Relaxed structures: R-3c AlF3(0001) on R-3c GaF3(0001)

2 cells of AlF3(0001) on 2 of GaF3(0001), with [11-20] along [11-20]; the film is strained by +0.7% and +0.7% in the plane and −0.5% along its normal. The learned potential PET-MAD placed the film on the substrate, for up to three pairs of terminations. DFT then relaxed up to 6 Å on each side of the interface, with the rest of the substrate held and the rest of the film rigid, and the same atoms of each slab alone.

The interface (18 Al, 108 F and 18 Ga atoms), relaxed in r2SCAN+rVV10:
144
Lattice="-2.4146 4.1822 0 -7.2437 -4.1822 0 0 0 53.76" pbc="T T F"
F -2.35 1.768 7.226
F -6.231 1.09 7.434
F -6.627 -2.893 7.818
Ga -5.06 -2.871 8.617
Ga -2.309 1.433 8.889
F -3.035 -0.051 9.668
F -7.895 -0.137 9.779
F -3.34 2.666 9.784
F -5.657 -1.535 9.866
F -5.805 1.536 9.886
F -0.857 1.457 9.966
Ga -4.891 2.735 10.914
Ga -7.169 -1.378 10.965
F -8.748 -1.25 12.03
F -3.959 -1.239 12.045
F -1.539 -0.184 11.992
F -4.158 1.381 12.02
F -6.571 -2.794 12.055
F -6.358 -0.098 12.054
Ga -4.825 0.012 13.148
Ga -2.424 4.17 13.125
F -5.487 -1.394 14.228
F -8.122 0.128 14.228
F -3.293 0.128 14.228
F -5.708 1.266 14.228
F -0.879 1.266 14.228
F -3.072 2.788 14.228
Ga -4.829 -2.788 15.327
Ga -2.415 1.394 15.327
F -6.365 -2.66 16.426
F -3.95 -1.522 16.426
F -6.586 0 16.426
F -1.757 0 16.426
F -3.951 1.522 16.426
F -1.536 2.66 16.426
Ga -7.244 -1.394 17.525
Ga -2.415 -1.394 17.525
F -7.901 -2.788 18.624
F -5.708 -1.266 18.624
F -8.122 -0.128 18.624
F -3.293 -0.128 18.624
F -5.487 1.394 18.624
F -3.293 2.916 18.624
Ga -4.829 0 19.723
Ga 0 0 19.723
F -6.365 -2.916 20.821
F -4.172 -1.394 20.821
F -6.365 0.128 20.821
F -1.536 0.128 20.821
F -3.951 1.266 20.821
F -1.757 2.788 20.821
Ga -4.829 -2.788 21.916
Ga -2.415 1.394 21.917
F -5.712 -1.53 23.014
F -7.888 0.002 23.016
F -3.061 -0.001 23.014
F -5.715 1.523 23.016
F -0.884 1.528 23.017
F -3.291 2.657 23.015
Ga -7.242 -1.395 24.107
Ga -4.827 2.785 24.103
F -6.613 -2.79 25.21
F -8.764 -1.252 25.209
F -3.934 -1.246 25.207
F -1.528 -0.15 25.205
F -6.355 -0.147 25.207
F -4.191 1.395 25.208
Ga -4.828 0.001 26.303
Ga -2.417 4.177 26.303
F -5.381 -1.424 27.402
F -8.15 0.231 27.398
F -3.319 0.23 27.405
F -5.781 1.194 27.405
F -0.956 1.186 27.403
F -2.977 2.758 27.406
Al -7.243 1.391 28.446
Al -2.415 1.395 28.448
F -6.277 -2.508 29.483
F -3.867 -1.672 29.482
F -6.75 -0.002 29.48
F -1.93 0.004 29.487
F -3.864 1.665 29.485
F -1.455 2.513 29.488
Al -7.244 -1.393 30.519
Al -4.83 2.787 30.517
F -7.721 -2.785 31.559
F -5.8 -1.114 31.56
F -8.216 -0.287 31.557
F -3.383 -0.287 31.555
F -5.311 1.395 31.555
F -3.384 3.079 31.551
Al -4.83 0.001 32.592
Al -0.002 0.001 32.593
F -6.275 -3.071 33.628
F -4.348 -1.39 33.63
F -6.279 0.284 33.627
F -1.45 0.284 33.627
F -3.86 1.111 33.628
F -1.934 2.792 33.63
Al -4.83 -2.786 34.663
Al -2.416 1.396 34.663
F -5.796 -1.676 35.698
F -7.723 0 35.697
F -2.894 0 35.697
F -5.8 1.68 35.697
F -0.971 1.68 35.697
F -3.381 2.506 35.698
Al -7.245 -1.393 36.732
Al -2.416 -1.393 36.732
F -6.763 -2.784 37.768
F -8.694 -1.11 37.765
F -3.865 -1.11 37.765
F -6.275 -0.283 37.766
F -1.446 -0.283 37.766
F -4.348 1.398 37.768
Al -4.83 0.002 38.801
Al -0.001 0.002 38.801
F -5.309 -1.394 39.835
F -8.214 0.286 39.835
F -3.385 0.286 39.835
F -5.796 1.113 39.836
F -0.967 1.113 39.836
F -2.894 2.788 39.835
Al -4.833 -2.787 40.859
Al -2.406 1.393 40.885
F -6.292 -2.537 41.91
F -3.878 -1.671 41.888
F -6.77 0.003 41.882
F -1.942 -0.015 41.919
F -3.86 1.665 41.928
F -8.665 -1.703 41.98
Al -4.878 2.751 42.945
Al -7.154 -1.358 42.965
F -5.733 -1.058 43.915
F -3.348 -0.33 44.009
F -5.387 1.382 43.98
F -3.39 3.072 43.962
F -7.68 -2.719 44.094
F -8.148 -0.27 44.068
Al -2.42 4.16 44.872
Al -4.671 0.16 45.111
F -3.714 1.302 45.873
F -5.285 -0.796 46.322
F -2.408 4.153 46.489

The strained slab of R-3c AlF3(0001) alone (18 Al and 54 F atoms), relaxed in r2SCAN+rVV10:
72
Lattice="-2.4146 4.1822 0 -7.2437 -4.1822 0 0 0 33.6" pbc="T T F"
F -4.819 -2.769 7.052
F -1.683 1.947 7.252
F -3.599 0.131 7.688
Al -2.557 1.21 8.434
Al -4.833 -2.754 8.658
F -6.809 -0.053 9.437
F -6.345 -2.496 9.456
F -3.888 1.75 9.517
F -3.858 -1.68 9.574
F -1.856 0.008 9.567
F -1.541 2.476 9.638
Al -7.341 -1.415 10.561
Al -2.371 -1.362 10.593
F -7.707 -2.789 11.641
F -5.829 -1.085 11.558
F -3.389 -0.28 11.61
F -8.203 -0.249 11.623
F -5.295 1.406 11.613
F -3.377 3.069 11.66
Al -4.841 -0.001 12.643
Al -7.24 -4.179 12.67
F -6.276 -3.071 13.695
F -4.35 -1.39 13.697
F -6.28 0.284 13.694
F -1.451 0.284 13.694
F -3.862 1.111 13.695
F -1.935 2.792 13.697
Al -4.831 -2.786 14.73
Al -2.417 1.396 14.73
F -5.797 -1.675 15.765
F -7.724 0 15.764
F -2.895 0 15.764
F -5.801 1.68 15.764
F -0.972 1.681 15.764
F -3.382 2.507 15.765
Al -7.246 -1.393 16.799
Al -2.417 -1.393 16.799
F -6.764 -2.784 17.834
F -8.695 -1.11 17.832
F -3.866 -1.11 17.832
F -6.276 -0.283 17.833
F -1.447 -0.283 17.833
F -4.35 1.398 17.834
Al -4.831 0.002 18.868
Al -0.002 0.002 18.868
F -5.31 -1.394 19.901
F -8.216 0.287 19.902
F -3.386 0.287 19.902
F -5.797 1.113 19.903
F -0.968 1.113 19.903
F -2.895 2.788 19.901
Al -4.835 -2.786 20.926
Al -2.407 1.393 20.951
F -6.772 0.003 21.949
F -6.293 -2.537 21.977
F -8.666 -1.703 22.047
F -3.879 -1.671 21.954
F -1.943 -0.015 21.986
F -3.861 1.665 21.995
Al -7.156 -1.358 23.032
Al -4.88 2.751 23.012
F -5.734 -1.058 23.982
F -5.388 1.382 24.047
F -3.391 3.072 24.029
F -8.15 -0.27 24.135
F -3.349 -0.33 24.076
F -7.681 -2.718 24.161
Al -2.421 4.16 24.939
Al -4.672 0.16 25.178
F -3.715 1.302 25.939
F -5.286 -0.796 26.388
F -2.409 4.153 26.556

The interface (18 Al, 108 F and 18 Ga atoms), relaxed in r2SCAN+rVV10:
144
Lattice="-2.4146 4.1822 0 -7.2437 -4.1822 0 0 0 56" pbc="T T F"
F -2.761 1.756 7.163
Ga -2.942 1.624 8.865
F -4.866 1.696 9.325
F -6.285 -0.956 9.406
F -3.13 -0.043 9.613
F -1.159 1.669 9.604
F -3.103 3.182 9.87
Ga -7.276 -1.469 10.723
Ga -2.387 -1.306 10.762
F -6.594 -2.882 11.724
F -3.976 -1.255 11.755
F -4.171 1.428 11.831
F -8.738 -1.246 11.868
F -6.412 -0.147 11.865
F -1.612 -0.072 11.968
Ga -4.849 0.008 12.894
Ga -0.009 0.009 12.955
F -5.455 -1.404 14.002
F -8.13 0.139 14.026
F -3.324 0.142 14.018
F -5.721 1.26 14.016
F -0.863 1.294 14.038
F -3.064 2.785 14.024
Ga -4.829 -2.788 15.124
Ga -2.415 1.394 15.124
F -6.365 -2.66 16.223
F -3.95 -1.522 16.223
F -6.586 0 16.223
F -1.757 0 16.223
F -3.951 1.522 16.223
F -1.536 2.66 16.223
Ga -7.244 -1.394 17.322
Ga -2.415 -1.394 17.322
F -7.901 -2.788 18.42
F -5.708 -1.266 18.42
F -8.122 -0.128 18.42
F -3.293 -0.128 18.42
F -5.487 1.394 18.42
F -3.293 2.916 18.42
Ga -4.829 0 19.519
Ga 0 0 19.519
F -6.365 -2.916 20.618
F -4.172 -1.394 20.618
F -6.365 0.128 20.618
F -1.536 0.128 20.618
F -3.951 1.266 20.618
F -1.757 2.788 20.618
Ga -4.829 -2.788 21.717
Ga -2.415 1.394 21.717
F -8.134 -2.597 22.81
F -5.691 -1.501 22.784
F -7.874 0.018 22.827
F -3.115 0.003 22.816
F -3.349 2.617 22.771
F -5.756 1.542 22.885
Ga -7.192 -1.371 23.911
Ga -2.447 -1.364 23.915
F -1.4 -0.15 24.797
F -6.537 -2.772 24.956
F -6.213 -0.17 25.012
F -8.644 -1.177 25.075
F -4.174 1.488 25.078
F -3.848 -1.167 25.257
Ga -7.238 -4.146 26.077
Ga -4.786 0.171 26.212
F -1.327 1.079 26.792
F -2.996 2.876 27.225
F -6.134 -3.397 27.389
F -6.115 0.616 27.384
F -3.537 0.356 27.517
F -7.754 -1.382 28.258
Ga -2.119 1.568 28.367
Al -7.476 0.359 28.771
F -5.29 -2.169 29.416
F -1.209 0.549 29.603
F -3.194 2.258 29.671
F -6.055 0.183 29.752
F -3.564 -0.442 29.915
F -8.606 -0.162 30.03
Al -4.981 -0.821 30.765
Al -2.856 3.551 30.873
F -6.563 -1.177 31.713
F -1.861 -1.056 31.815
F -1.832 2.405 31.844
F -4.234 -1.989 31.879
F -4.723 0.576 31.929
F -7.287 -3.519 31.973
Al -7.615 -2.053 32.897
Al -5.196 2.011 32.907
F -3.235 -0.721 33.923
F -8.076 -0.646 33.879
F -3.75 1.799 33.938
F -6.174 -2.356 33.951
F -6.155 0.959 33.992
F -1.354 1.048 33.975
Al -7.625 0.695 34.982
Al -2.796 0.695 34.982
F -6.656 -3.772 36.017
F -4.731 -2.091 36.016
F -6.661 -0.418 36.019
F -1.832 -0.418 36.019
F -4.242 0.41 36.017
F -2.316 2.091 36.016
Al -5.211 -0.699 37.052
Al -2.796 3.483 37.052
F -6.18 -1.808 38.086
F -8.591 -0.983 38.085
F -3.762 -0.983 38.085
F -5.69 0.692 38.087
F -0.861 0.692 38.087
F -3.765 2.374 38.086
Al -7.625 -2.093 39.12
Al -5.21 2.089 39.12
F -6.661 -3.206 40.157
F -4.242 -2.378 40.155
F -7.145 -0.697 40.154
F -2.316 -0.697 40.154
F -4.247 0.976 40.157
F -1.827 1.804 40.155
Al -7.625 0.695 41.19
Al -2.796 0.695 41.19
F -5.705 -2.076 42.211
F -8.578 -0.434 42.211
F -3.781 -0.408 42.242
F -3.259 2.084 42.234
F -6.186 0.445 42.251
F -1.364 0.38 42.252
Al -5.242 -0.688 43.266
Al -2.76 3.472 43.279
F -7.058 -3.481 44.254
F -4.29 -1.852 44.267
F -6.671 -0.975 44.324
F -4.69 0.695 44.349
F -1.804 2.357 44.315
F -4.175 3.138 44.35
Al -5.283 2.114 45.275
Al -7.634 -2.171 45.376
F -6.014 -2.233 46.37
F -8.084 -0.726 46.448
F -5.999 0.81 46.384
F -1.098 0.937 46.44
F -3.097 -0.999 46.524
Al -7.537 0.724 47.173
F -7.524 0.797 48.798

The strained slab of R-3c AlF3(0001) alone (18 Al and 54 F atoms), relaxed in r2SCAN+rVV10:
72
Lattice="-2.4146 4.1822 0 -7.2437 -4.1822 0 0 0 34.56" pbc="T T F"
F -7.764 0.655 6.589
Al -7.702 0.641 8.205
F -3.87 -0.681 8.94
F -1.182 0.118 8.853
F -6.18 0.391 8.939
F -5.912 -2.169 9.014
F -8.537 -0.647 8.997
Al -5.155 -0.734 9.998
Al -2.788 3.56 10.09
F -6.668 -0.967 11.049
F -1.858 2.335 11.021
F -4.23 3.107 11.02
F -7.103 -3.473 11.107
F -4.311 -1.887 11.123
F -4.745 0.663 11.057
Al -7.629 -2.062 12.1
Al -5.232 2.051 12.087
F -8.136 -0.68 13.116
F -3.251 -0.707 13.118
F -1.363 1.001 13.126
F -3.783 1.786 13.135
F -6.198 -2.356 13.158
F -6.183 0.958 13.16
Al -7.638 0.693 14.174
Al -2.808 0.693 14.174
F -6.669 -3.774 15.209
F -4.744 -2.093 15.208
F -6.674 -0.42 15.21
F -1.845 -0.42 15.21
F -4.255 0.408 15.209
F -2.329 2.089 15.208
Al -5.224 -0.701 16.243
Al -2.809 3.481 16.243
F -6.193 -1.81 17.278
F -8.604 -0.985 17.277
F -3.775 -0.984 17.277
F -5.703 0.691 17.279
F -0.874 0.691 17.279
F -3.778 2.372 17.278
Al -7.638 -2.095 18.312
Al -5.223 2.087 18.312
F -6.674 -3.208 19.348
F -4.255 -2.38 19.346
F -7.158 -0.699 19.346
F -2.329 -0.699 19.346
F -4.259 0.974 19.348
F -1.84 1.802 19.346
Al -7.638 0.693 20.381
Al -2.809 0.693 20.381
F -5.717 -2.077 21.402
F -8.591 -0.435 21.402
F -3.794 -0.409 21.434
F -6.199 0.443 21.443
F -1.377 0.379 21.443
F -3.272 2.082 21.425
Al -5.255 -0.69 22.457
Al -2.773 3.47 22.471
F -7.071 -3.483 23.446
F -4.303 -1.854 23.459
F -6.684 -0.977 23.516
F -4.703 0.693 23.541
F -1.817 2.355 23.506
F -4.188 3.136 23.541
Al -5.296 2.112 24.466
Al -7.647 -2.172 24.568
F -6.027 -2.235 25.562
F -8.097 -0.728 25.64
F -6.012 0.808 25.576
F -1.111 0.935 25.631
F -3.11 -1.001 25.715
Al -7.55 0.722 26.365
F -7.537 0.795 27.989
